Relaxed structures from a DFT study of HN(CH3)2 adsorbed on Al/Sc-terminated Al3Sc(111)

They can include metastable forms and reference structures, such as a clean host or a free molecule. Learned potentials proposed many of the starting structures, and made any amorphous part.

A slab (Al48C2H7NSc16), relaxed in rev-vdW-DF2 with the first 32 atoms held:
74
Lattice="11.5808 0 0 -5.7904 10.0292 0 0 0 25" pbc="T T F"
Sc 0 0 6
Al 2.895 0 6
Sc 5.79 0 6
Al 8.686 0 6
Al -1.448 2.507 6
Al 1.448 2.507 6
Al 4.343 2.507 6
Al 7.238 2.507 6
Sc -2.895 5.015 6
Al 0 5.015 6
Sc 2.895 5.015 6
Al 5.79 5.015 6
Al -4.343 7.522 6
Al -1.448 7.522 6
Al 1.448 7.522 6
Al 4.343 7.522 6
Al 1.448 0.836 8.364
Al 4.343 0.836 8.364
Al 7.238 0.836 8.364
Al 10.133 0.836 8.364
Sc 0 3.343 8.364
Al 2.895 3.343 8.364
Sc 5.79 3.343 8.364
Al 8.686 3.343 8.364
Al -1.448 5.85 8.364
Al 1.448 5.85 8.364
Al 4.343 5.85 8.364
Al 7.238 5.85 8.364
Sc -2.895 8.358 8.364
Al 0 8.358 8.364
Sc 2.895 8.358 8.364
Al 5.79 8.358 8.364
Sc 2.894 1.677 10.708
Sc 8.678 1.679 10.706
Sc -0.004 6.691 10.714
Sc 5.789 6.682 10.706
Al -0.005 1.687 10.808
Al 5.787 1.71 10.765
Al -1.423 4.168 10.768
Al 1.411 4.164 10.771
Al 4.365 4.166 10.761
Al 7.208 4.165 10.766
Al -2.899 6.73 10.777
Al 2.893 6.726 10.77
Al -4.344 9.191 10.797
Al -1.48 9.178 10.764
Al 1.472 9.18 10.763
Al 4.333 9.191 10.803
Sc 5.79 0.002 13.051
Sc 2.896 5.016 13.052
Sc 8.682 5.016 13.058
Al 4.359 2.526 13.245
Al -1.446 2.552 13.201
Al 1.442 2.551 13.201
Al -0.006 5.001 13.245
Al 5.783 4.989 13.241
Al -4.316 7.519 13.214
Al 1.465 7.539 13.246
Al 4.315 7.504 13.196
Al -2.867 9.991 13.158
Al 2.861 10.007 13.18
Sc 0.001 0.001 13.294
Al 7.224 2.517 13.256
Al -1.457 7.527 13.263
N -0.019 0.138 15.698
H -0.392 1.097 15.74
H 1.946 0.894 15.939
H 3.821 9.384 15.976
H 5.149 8.241 16.295
H -4.029 9.179 16.254
C 1.29 0.134 16.384
C 4.824 9.285 16.412
H 1.176 0.338 17.465
H 4.783 9.529 17.488

A slab (Al48C2H7NSc16), relaxed in rev-vdW-DF2 with the first 32 atoms held:
74
Lattice="11.5808 0 0 -5.7904 10.0292 0 0 0 25" pbc="T T F"
Sc 0 0 6
Al 2.895 0 6
Sc 5.79 0 6
Al 8.686 0 6
Al -1.448 2.507 6
Al 1.448 2.507 6
Al 4.343 2.507 6
Al 7.238 2.507 6
Sc -2.895 5.015 6
Al 0 5.015 6
Sc 2.895 5.015 6
Al 5.79 5.015 6
Al -4.343 7.522 6
Al -1.448 7.522 6
Al 1.448 7.522 6
Al 4.343 7.522 6
Al 1.448 0.836 8.364
Al 4.343 0.836 8.364
Al 7.238 0.836 8.364
Al 10.133 0.836 8.364
Sc 0 3.343 8.364
Al 2.895 3.343 8.364
Sc 5.79 3.343 8.364
Al 8.686 3.343 8.364
Al -1.448 5.85 8.364
Al 1.448 5.85 8.364
Al 4.343 5.85 8.364
Al 7.238 5.85 8.364
Sc -2.895 8.358 8.364
Al 0 8.358 8.364
Sc 2.895 8.358 8.364
Al 5.79 8.358 8.364
Sc 2.886 1.674 10.708
Sc 8.689 1.676 10.707
Sc -0.004 6.685 10.709
Sc 5.785 6.687 10.713
Al -0.003 1.705 10.766
Al 5.789 1.681 10.802
Al -1.424 4.166 10.76
Al 1.413 4.163 10.766
Al 4.365 4.165 10.761
Al 7.2 4.159 10.771
Al -2.901 6.722 10.766
Al 2.893 6.725 10.769
Al -4.318 9.177 10.77
Al -1.463 9.191 10.803
Al 1.45 9.195 10.8
Al 4.307 9.175 10.774
Sc 11.578 0.002 13.058
Sc 2.893 5.015 13.053
Sc 8.684 5.012 13.05
Al -1.43 2.526 13.24
Al 7.24 2.536 13.206
Al 4.348 2.554 13.167
Al -0.009 4.992 13.245
Al 5.785 4.992 13.246
Al -4.335 7.533 13.246
Al -1.496 7.505 13.18
Al 1.49 7.518 13.178
Al -2.93 10 13.212
Al 2.915 10.008 13.203
Al 1.433 2.514 13.259
Al 4.335 7.527 13.261
Sc -0.008 10.027 13.292
N 0.107 10.008 15.697
H 6.925 0.029 15.751
H 0.191 7.904 15.943
H 5.777 2.078 15.966
H 4.262 1.188 16.262
H -1.402 8.641 16.254
C 5.353 1.162 16.397
C -0.318 8.771 16.386
H 5.579 1.126 17.479
H -0.091 8.816 17.466

A slab (Al48C2H7NSc16), relaxed in rev-vdW-DF2 with the first 32 atoms held:
74
Lattice="11.5808 0 0 -5.7904 10.0292 0 0 0 25" pbc="T T F"
Sc 0 0 6
Al 2.895 0 6
Sc 5.79 0 6
Al 8.686 0 6
Al -1.448 2.507 6
Al 1.448 2.507 6
Al 4.343 2.507 6
Al 7.238 2.507 6
Sc -2.895 5.015 6
Al 0 5.015 6
Sc 2.895 5.015 6
Al 5.79 5.015 6
Al -4.343 7.522 6
Al -1.448 7.522 6
Al 1.448 7.522 6
Al 4.343 7.522 6
Al 1.448 0.836 8.364
Al 4.343 0.836 8.364
Al 7.238 0.836 8.364
Al 10.133 0.836 8.364
Sc 0 3.343 8.364
Al 2.895 3.343 8.364
Sc 5.79 3.343 8.364
Al 8.686 3.343 8.364
Al -1.448 5.85 8.364
Al 1.448 5.85 8.364
Al 4.343 5.85 8.364
Al 7.238 5.85 8.364
Sc -2.895 8.358 8.364
Al 0 8.358 8.364
Sc 2.895 8.358 8.364
Al 5.79 8.358 8.364
Sc 2.892 1.676 10.713
Sc 8.683 1.667 10.708
Sc -0.001 6.69 10.71
Sc 5.784 6.693 10.709
Al -0.002 1.712 10.774
Al 5.788 1.714 10.772
Al -1.448 4.176 10.798
Al 1.413 4.162 10.767
Al 4.365 4.166 10.76
Al 7.229 4.174 10.801
Al -2.899 6.702 10.802
Al 2.892 6.725 10.766
Al -4.316 9.181 10.77
Al -1.482 9.18 10.768
Al 1.47 9.18 10.761
Al 4.312 9.179 10.767
Sc 5.792 0.002 13.052
Sc 11.578 0.001 13.058
Sc 2.893 5.016 13.051
Al -1.418 2.502 13.203
Al 4.359 2.522 13.246
Al 7.213 2.492 13.212
Al 0.025 4.977 13.17
Al 5.751 4.983 13.162
Al 1.463 7.541 13.246
Al -4.332 7.569 13.209
Al -1.457 7.571 13.187
Al -2.901 10.018 13.246
Al 2.887 10.004 13.24
Al 1.44 2.511 13.261
Sc -2.896 5.022 13.289
Al 4.33 7.531 13.261
H 9.08 3.951 15.746
N -2.84 4.922 15.694
H -0.86 5.638 15.945
H 6.752 4.24 15.964
H 7.002 5.981 16.254
H -2.143 6.834 16.255
C 7.439 4.981 16.393
C -1.855 5.781 16.386
H 7.557 4.789 17.475
H -1.814 5.552 17.466

A slab (Al48C2H7NSc16), relaxed in rev-vdW-DF2 with the first 32 atoms held:
74
Lattice="11.5808 0 0 -5.7904 10.0292 0 0 0 25" pbc="T T F"
Sc 0 0 6
Al 2.895 0 6
Sc 5.79 0 6
Al 8.686 0 6
Al -1.448 2.507 6
Al 1.448 2.507 6
Al 4.343 2.507 6
Al 7.238 2.507 6
Sc -2.895 5.015 6
Al 0 5.015 6
Sc 2.895 5.015 6
Al 5.79 5.015 6
Al -4.343 7.522 6
Al -1.448 7.522 6
Al 1.448 7.522 6
Al 4.343 7.522 6
Al 1.448 0.836 8.364
Al 4.343 0.836 8.364
Al 7.238 0.836 8.364
Al 10.133 0.836 8.364
Sc 0 3.343 8.364
Al 2.895 3.343 8.364
Sc 5.79 3.343 8.364
Al 8.686 3.343 8.364
Al -1.448 5.85 8.364
Al 1.448 5.85 8.364
Al 4.343 5.85 8.364
Al 7.238 5.85 8.364
Sc -2.895 8.358 8.364
Al 0 8.358 8.364
Sc 2.895 8.358 8.364
Al 5.79 8.358 8.364
Sc 2.892 1.673 10.725
Sc 8.683 1.672 10.726
Sc -0.002 6.689 10.725
Al 2.881 6.714 10.746
Al 4.312 9.191 10.746
Al -0.001 1.717 10.756
Al 5.788 1.704 10.774
Al -1.432 4.17 10.766
Al 1.409 4.157 10.757
Al 4.363 4.165 10.752
Al 7.204 4.167 10.774
Al -2.901 6.721 10.774
Sc 5.765 6.701 10.785
Al -4.321 9.183 10.752
Al -1.477 9.179 10.774
Al 1.475 9.178 10.768
Sc 0.013 0.009 13.01
Sc 2.895 5 13.011
Sc -2.893 5.013 13.069
Sc 0.012 10.022 13.054
Al -1.421 2.524 13.241
Al 4.363 2.509 13.25
Al 5.779 4.939 13.209
Al 0 4.984 13.241
Al 1.493 7.518 13.212
Al -4.282 7.57 13.207
Al 2.922 9.992 13.213
Al 1.435 2.515 13.267
Al 7.234 2.501 13.262
Al -1.444 7.529 13.262
Al -2.886 10.011 13.25
Al 4.339 7.525 13.529
H 5.556 6.815 15.646
N 4.669 7.341 15.664
H 3.608 5.527 15.906
H 5.752 9.144 15.88
H 2.679 7.009 16.293
H 4.011 9.253 16.281
C 3.661 6.523 16.374
C 4.909 8.624 16.361
H 3.925 6.401 17.437
H 5.151 8.461 17.424
